Relaxed structures from a DFT study of SiBrI3 adsorbed on Si-terminated TaSi2(10-12)

They can include metastable forms and reference structures, such as a clean host or a free molecule. Learned potentials proposed many of the starting structures, and made any amorphous part.

A slab (BrI3Si61Ta27), relaxed in rev-vdW-DF2 with the first 45 atoms held:
92
Lattice="14.3049 0 0 -4.6427 10.6756 0 0 0 27.5" pbc="T T F"
Si 10.787 1.638 6
Si 6.519 2.264 6.038
Si -0.298 5.197 6
Si 9.74 5.822 6.038
Si 2.923 8.755 6
Si -1.344 9.381 6.038
Si 13.721 0.529 6.488
Si 2.636 4.087 6.488
Si 5.857 7.646 6.488
Ta 8.317 0.564 6.88
Si 4.068 1.101 6.86
Ta 11.538 4.123 6.88
Si 7.289 4.66 6.86
Ta 0.454 7.681 6.88
Si 10.509 8.218 6.86
Ta 0.257 3.004 7.31
Ta 3.478 6.563 7.31
Ta 6.698 10.121 7.31
Ta 1.67 0.107 7.74
Ta 4.891 3.665 7.74
Ta 8.112 7.224 7.74
Si 9.069 3.049 7.759
Si -2.015 6.607 7.759
Si 1.205 10.166 7.759
Si 12.182 1.921 8.132
Si 1.098 5.48 8.132
Si 4.319 9.038 8.132
Si 6.761 2.045 8.581
Si 2.493 2.671 8.62
Si 9.981 5.604 8.581
Si 5.714 6.229 8.62
Si -1.103 9.162 8.581
Si 8.935 9.788 8.62
Si 9.695 0.936 9.069
Si -1.389 4.494 9.069
Si 1.831 8.053 9.069
Si 0.042 1.508 9.442
Si 3.263 5.067 9.442
Si 6.483 8.625 9.442
Ta 4.291 0.971 9.461
Ta 7.512 4.53 9.461
Ta 10.733 8.088 9.461
Ta 10.536 3.411 9.891
Ta -0.548 6.97 9.891
Ta 2.672 10.528 9.891
Ta 11.95 0.513 10.297
Si 5.043 3.436 10.315
Ta 0.865 4.071 10.302
Si 8.286 7.002 10.332
Ta 4.078 7.635 10.295
Si -2.821 10.554 10.315
Si 8.179 2.327 10.698
Si 11.391 5.885 10.71
Si 0.315 9.443 10.694
Si 12.774 3.08 11.177
Si 5.9 5.994 11.191
Si 1.697 6.643 11.17
Si 4.91 10.203 11.173
Si 2.703 2.455 11.261
Si 9.141 9.561 11.259
Si 5.649 1.357 11.714
Si 8.857 4.925 11.742
Si -2.226 8.472 11.724
Ta 0.284 1.407 12.022
Ta 3.505 4.966 12.022
Ta 6.71 8.52 12.012
Si 10.405 1.915 12.2
Si -0.66 5.464 12.187
Si 2.542 9.038 12.202
Ta 3.326 0.226 12.392
Ta 6.54 3.785 12.395
Ta 9.753 7.348 12.467
Ta 7.914 0.908 12.839
Ta 11.135 4.462 12.847
Ta 0.057 8.032 12.833
Si 12.206 0.236 12.942
Si 1.134 3.817 12.946
Si 4.36 7.374 12.93
Si 4.157 2.665 13.245
Si 7.211 6.239 13.209
Si -3.704 9.818 13.235
Si 12.743 2.606 13.578
Si 8.874 3.276 13.612
Si 1.69 6.206 13.571
Si -2.147 6.833 13.589
Si 4.892 9.746 13.579
Si 1.01 10.428 13.618
I 9.505 6.612 15.592
I 5.573 7.479 16.626
I 8.338 10.426 16.574
Si 7.939 8.039 17.047
Br 8.443 7.595 19.174

A slab (BrI3Si61Ta27), relaxed in rev-vdW-DF2 with the first 45 atoms held:
92
Lattice="14.3049 0 0 -4.6427 10.6756 0 0 0 27.5" pbc="T T F"
Si 10.787 1.638 6
Si 6.519 2.264 6.038
Si -0.298 5.197 6
Si 9.74 5.822 6.038
Si 2.923 8.755 6
Si -1.344 9.381 6.038
Si 13.721 0.529 6.488
Si 2.636 4.087 6.488
Si 5.857 7.646 6.488
Ta 8.317 0.564 6.88
Si 4.068 1.101 6.86
Ta 11.538 4.123 6.88
Si 7.289 4.66 6.86
Ta 0.454 7.681 6.88
Si 10.509 8.218 6.86
Ta 0.257 3.004 7.31
Ta 3.478 6.563 7.31
Ta 6.698 10.121 7.31
Ta 1.67 0.107 7.74
Ta 4.891 3.665 7.74
Ta 8.112 7.224 7.74
Si 9.069 3.049 7.759
Si -2.015 6.607 7.759
Si 1.205 10.166 7.759
Si 12.182 1.921 8.132
Si 1.098 5.48 8.132
Si 4.319 9.038 8.132
Si 6.761 2.045 8.581
Si 2.493 2.671 8.62
Si 9.981 5.604 8.581
Si 5.714 6.229 8.62
Si -1.103 9.162 8.581
Si 8.935 9.788 8.62
Si 9.695 0.936 9.069
Si -1.389 4.494 9.069
Si 1.831 8.053 9.069
Si 0.042 1.508 9.442
Si 3.263 5.067 9.442
Si 6.483 8.625 9.442
Ta 4.291 0.971 9.461
Ta 7.512 4.53 9.461
Ta 10.733 8.088 9.461
Ta 10.536 3.411 9.891
Ta -0.548 6.97 9.891
Ta 2.672 10.528 9.891
Ta 11.948 0.519 10.307
Si 5.046 3.445 10.312
Ta 0.865 4.074 10.305
Si 8.268 7.015 10.305
Ta 4.087 7.635 10.303
Si -2.817 10.56 10.309
Si 8.18 2.316 10.734
Si 11.401 5.887 10.692
Si 0.316 9.446 10.695
Si 2.71 2.464 11.25
Si 12.778 3.081 11.173
Si 1.7 6.646 11.173
Si 4.911 10.211 11.164
Si 5.928 6.025 11.25
Si 9.151 9.585 11.256
Si 5.679 1.367 11.712
Si 8.888 4.95 11.663
Si -2.214 8.482 11.717
Ta 0.293 1.412 12.026
Ta 3.514 4.969 12.024
Ta 6.74 8.528 12.012
Si 10.399 1.936 12.244
Si -0.679 5.481 12.202
Si 2.545 9.028 12.203
Ta 3.33 0.237 12.375
Ta 6.545 3.811 12.393
Ta 9.767 7.359 12.382
Ta 11.143 4.485 12.839
Ta 0.049 8.019 12.831
Si 12.213 0.27 12.947
Ta 7.941 0.907 12.944
Si 1.144 3.79 12.947
Si 4.361 7.354 12.947
Si 4.167 2.67 13.233
Si 7.374 6.239 13.236
Si -3.715 9.786 13.245
Si 4.955 9.709 13.537
Si 12.768 2.653 13.578
Si 8.864 3.449 13.584
Si 1.622 6.134 13.566
Si -2.221 6.871 13.618
Si 0.966 10.411 13.564
I 8.099 1.542 15.901
I 2.252 8.362 16.299
I 6.151 9.305 16.724
Si 3.832 10.036 17.207
Br 3.6 10.488 19.381

A slab (BrI3Si61Ta27), relaxed in rev-vdW-DF2 with the first 45 atoms held:
92
Lattice="14.3049 0 0 -4.6427 10.6756 0 0 0 27.5" pbc="T T F"
Si 10.787 1.638 6
Si 6.519 2.264 6.038
Si -0.298 5.197 6
Si 9.74 5.822 6.038
Si 2.923 8.755 6
Si -1.344 9.381 6.038
Si 13.721 0.529 6.488
Si 2.636 4.087 6.488
Si 5.857 7.646 6.488
Ta 8.317 0.564 6.88
Si 4.068 1.101 6.86
Ta 11.538 4.123 6.88
Si 7.289 4.66 6.86
Ta 0.454 7.681 6.88
Si 10.509 8.218 6.86
Ta 0.257 3.004 7.31
Ta 3.478 6.563 7.31
Ta 6.698 10.121 7.31
Ta 1.67 0.107 7.74
Ta 4.891 3.665 7.74
Ta 8.112 7.224 7.74
Si 9.069 3.049 7.759
Si -2.015 6.607 7.759
Si 1.205 10.166 7.759
Si 12.182 1.921 8.132
Si 1.098 5.48 8.132
Si 4.319 9.038 8.132
Si 6.761 2.045 8.581
Si 2.493 2.671 8.62
Si 9.981 5.604 8.581
Si 5.714 6.229 8.62
Si -1.103 9.162 8.581
Si 8.935 9.788 8.62
Si 9.695 0.936 9.069
Si -1.389 4.494 9.069
Si 1.831 8.053 9.069
Si 0.042 1.508 9.442
Si 3.263 5.067 9.442
Si 6.483 8.625 9.442
Ta 4.291 0.971 9.461
Ta 7.512 4.53 9.461
Ta 10.733 8.088 9.461
Ta 10.536 3.411 9.891
Ta -0.548 6.97 9.891
Ta 2.672 10.528 9.891
Ta 11.952 0.513 10.298
Si 5.045 3.439 10.309
Ta 0.864 4.072 10.3
Si 8.279 7.005 10.332
Ta 4.082 7.632 10.296
Si -2.819 10.559 10.316
Si 8.179 2.327 10.696
Si 11.393 5.887 10.702
Si 0.319 9.44 10.695
Si 12.77 3.087 11.174
Si 5.913 6.001 11.21
Si 1.696 6.642 11.169
Si 4.907 10.205 11.175
Si 2.701 2.458 11.261
Si 9.125 9.562 11.294
Si 5.66 1.358 11.709
Si 8.857 4.93 11.736
Si -2.218 8.453 11.734
Ta 0.279 1.425 12.018
Ta 3.509 4.967 12.02
Ta 6.702 8.521 12.009
Si 10.396 1.922 12.2
Si -0.664 5.466 12.191
Si 2.545 9.036 12.202
Ta 3.347 0.229 12.381
Ta 6.543 3.784 12.381
Ta 9.757 7.342 12.467
Ta 7.916 0.912 12.842
Ta 11.132 4.467 12.837
Ta 0.056 8.027 12.841
Si 12.172 0.255 12.943
Si 1.134 3.822 12.945
Si 4.361 7.372 12.939
Si 4.167 2.668 13.237
Si 7.247 6.225 13.234
Si -3.626 9.883 13.199
Si 12.743 2.619 13.578
Si 8.876 3.301 13.618
Si 1.696 6.206 13.572
Si -2.157 6.809 13.615
Si 4.878 9.733 13.583
Si 1.017 10.428 13.617
I 9.409 8.24 15.374
I 5.406 7.431 16.635
Si 7.81 6.974 17.099
I 8.206 4.536 17.196
Br 8.305 7.877 19.093

A slab (BrI3Si61Ta27), relaxed in rev-vdW-DF2 with the first 45 atoms held:
92
Lattice="14.3049 0 0 -4.6427 10.6756 0 0 0 27.5" pbc="T T F"
Si 10.787 1.638 6
Si 6.519 2.264 6.038
Si -0.298 5.197 6
Si 9.74 5.822 6.038
Si 2.923 8.755 6
Si -1.344 9.381 6.038
Si 13.721 0.529 6.488
Si 2.636 4.087 6.488
Si 5.857 7.646 6.488
Ta 8.317 0.564 6.88
Si 4.068 1.101 6.86
Ta 11.538 4.123 6.88
Si 7.289 4.66 6.86
Ta 0.454 7.681 6.88
Si 10.509 8.218 6.86
Ta 0.257 3.004 7.31
Ta 3.478 6.563 7.31
Ta 6.698 10.121 7.31
Ta 1.67 0.107 7.74
Ta 4.891 3.665 7.74
Ta 8.112 7.224 7.74
Si 9.069 3.049 7.759
Si -2.015 6.607 7.759
Si 1.205 10.166 7.759
Si 12.182 1.921 8.132
Si 1.098 5.48 8.132
Si 4.319 9.038 8.132
Si 6.761 2.045 8.581
Si 2.493 2.671 8.62
Si 9.981 5.604 8.581
Si 5.714 6.229 8.62
Si -1.103 9.162 8.581
Si 8.935 9.788 8.62
Si 9.695 0.936 9.069
Si -1.389 4.494 9.069
Si 1.831 8.053 9.069
Si 0.042 1.508 9.442
Si 3.263 5.067 9.442
Si 6.483 8.625 9.442
Ta 4.291 0.971 9.461
Ta 7.512 4.53 9.461
Ta 10.733 8.088 9.461
Ta 10.536 3.411 9.891
Ta -0.548 6.97 9.891
Ta 2.672 10.528 9.891
Ta 11.943 0.519 10.288
Si 5.036 3.433 10.311
Ta 0.872 4.064 10.329
Si 8.258 6.993 10.307
Ta 4.079 7.626 10.281
Si -2.811 10.565 10.311
Si 8.184 2.318 10.708
Si 11.346 5.879 10.712
Si 0.307 9.433 10.718
Si 12.777 3.056 11.176
Si 5.918 6.008 11.23
Si 1.693 6.613 11.169
Si 9.13 9.582 11.247
Si 4.917 10.177 11.16
Si 2.706 2.445 11.259
Si 5.631 1.343 11.726
Si -2.185 8.476 11.69
Si 8.899 4.922 11.762
Si -0.78 5.415 11.888
Ta 0.283 1.419 12.036
Ta 3.492 4.955 12.04
Ta 6.722 8.509 12.03
Si 10.413 1.91 12.228
Si 2.533 9.016 12.204
Ta 3.309 0.218 12.4
Ta 6.518 3.792 12.386
Ta 9.741 7.369 12.388
Ta 7.89 0.85 12.821
Ta 0.067 7.928 12.85
Si 12.204 0.266 12.903
Ta 11.221 4.454 12.91
Si 4.383 7.441 12.888
Si 1.143 3.906 13.029
Si 4.125 2.668 13.247
Si 7.306 6.224 13.249
Si -3.713 9.787 13.214
Si 8.765 3.188 13.557
Si 4.998 9.848 13.585
Si 0.983 10.385 13.627
Si 12.862 2.545 13.747
Si -2.341 6.99 13.651
Si 2.145 6.581 13.774
Si -0.456 5.556 14.231
I 10.013 4.199 15.575
I 13.242 1.693 16.113
I 3.079 6.353 16.124
Br -0.616 5.481 16.508

A slab (BrI3Si61Ta27), relaxed in rev-vdW-DF2 with the first 45 atoms held:
92
Lattice="14.3049 0 0 -4.6427 10.6756 0 0 0 27.5" pbc="T T F"
Si 10.787 1.638 6
Si 6.519 2.264 6.038
Si -0.298 5.197 6
Si 9.74 5.822 6.038
Si 2.923 8.755 6
Si -1.344 9.381 6.038
Si 13.721 0.529 6.488
Si 2.636 4.087 6.488
Si 5.857 7.646 6.488
Ta 8.317 0.564 6.88
Si 4.068 1.101 6.86
Ta 11.538 4.123 6.88
Si 7.289 4.66 6.86
Ta 0.454 7.681 6.88
Si 10.509 8.218 6.86
Ta 0.257 3.004 7.31
Ta 3.478 6.563 7.31
Ta 6.698 10.121 7.31
Ta 1.67 0.107 7.74
Ta 4.891 3.665 7.74
Ta 8.112 7.224 7.74
Si 9.069 3.049 7.759
Si -2.015 6.607 7.759
Si 1.205 10.166 7.759
Si 12.182 1.921 8.132
Si 1.098 5.48 8.132
Si 4.319 9.038 8.132
Si 6.761 2.045 8.581
Si 2.493 2.671 8.62
Si 9.981 5.604 8.581
Si 5.714 6.229 8.62
Si -1.103 9.162 8.581
Si 8.935 9.788 8.62
Si 9.695 0.936 9.069
Si -1.389 4.494 9.069
Si 1.831 8.053 9.069
Si 0.042 1.508 9.442
Si 3.263 5.067 9.442
Si 6.483 8.625 9.442
Ta 4.291 0.971 9.461
Ta 7.512 4.53 9.461
Ta 10.733 8.088 9.461
Ta 10.536 3.411 9.891
Ta -0.548 6.97 9.891
Ta 2.672 10.528 9.891
Ta 11.949 0.517 10.302
Si 5.049 3.451 10.307
Ta 0.866 4.077 10.305
Si 8.262 7 10.305
Ta 4.083 7.634 10.297
Si -2.815 10.563 10.307
Si 8.18 2.327 10.692
Si 11.399 5.88 10.696
Si 0.318 9.443 10.726
Si 12.78 3.082 11.175
Si 1.69 6.648 11.163
Si 9.145 9.584 11.246
Si 4.916 10.197 11.166
Si 2.704 2.468 11.256
Si 5.927 6.023 11.256
Si 5.659 1.38 11.683
Si 8.866 4.923 11.718
Si -2.191 8.485 11.719
Ta 0.293 1.412 12.023
Ta 3.514 4.969 12.016
Ta 6.733 8.53 12.027
Si 10.406 1.918 12.206
Si -0.664 5.477 12.217
Si 2.546 9.04 12.227
Ta 3.326 0.25 12.379
Ta 6.546 3.797 12.383
Ta 9.755 7.358 12.367
Ta 7.913 0.917 12.832
Ta 11.129 4.451 12.835
Si 12.223 0.257 12.946
Si 4.364 7.385 12.929
Ta 0.071 8.035 12.93
Si 1.137 3.803 12.954
Si 4.162 2.671 13.237
Si 7.368 6.227 13.245
Si -3.716 9.797 13.228
Si 1.741 6.182 13.542
Si -2.297 6.807 13.546
Si 12.744 2.618 13.577
Si 8.861 3.307 13.616
Si 4.917 9.785 13.572
Si 1.001 10.509 13.591
I -0.596 8.033 15.825
I 3.41 7.635 16.63
I 6.315 0.534 17.428
Si 1.35 8.769 17.412
Br 0.831 8.053 19.466
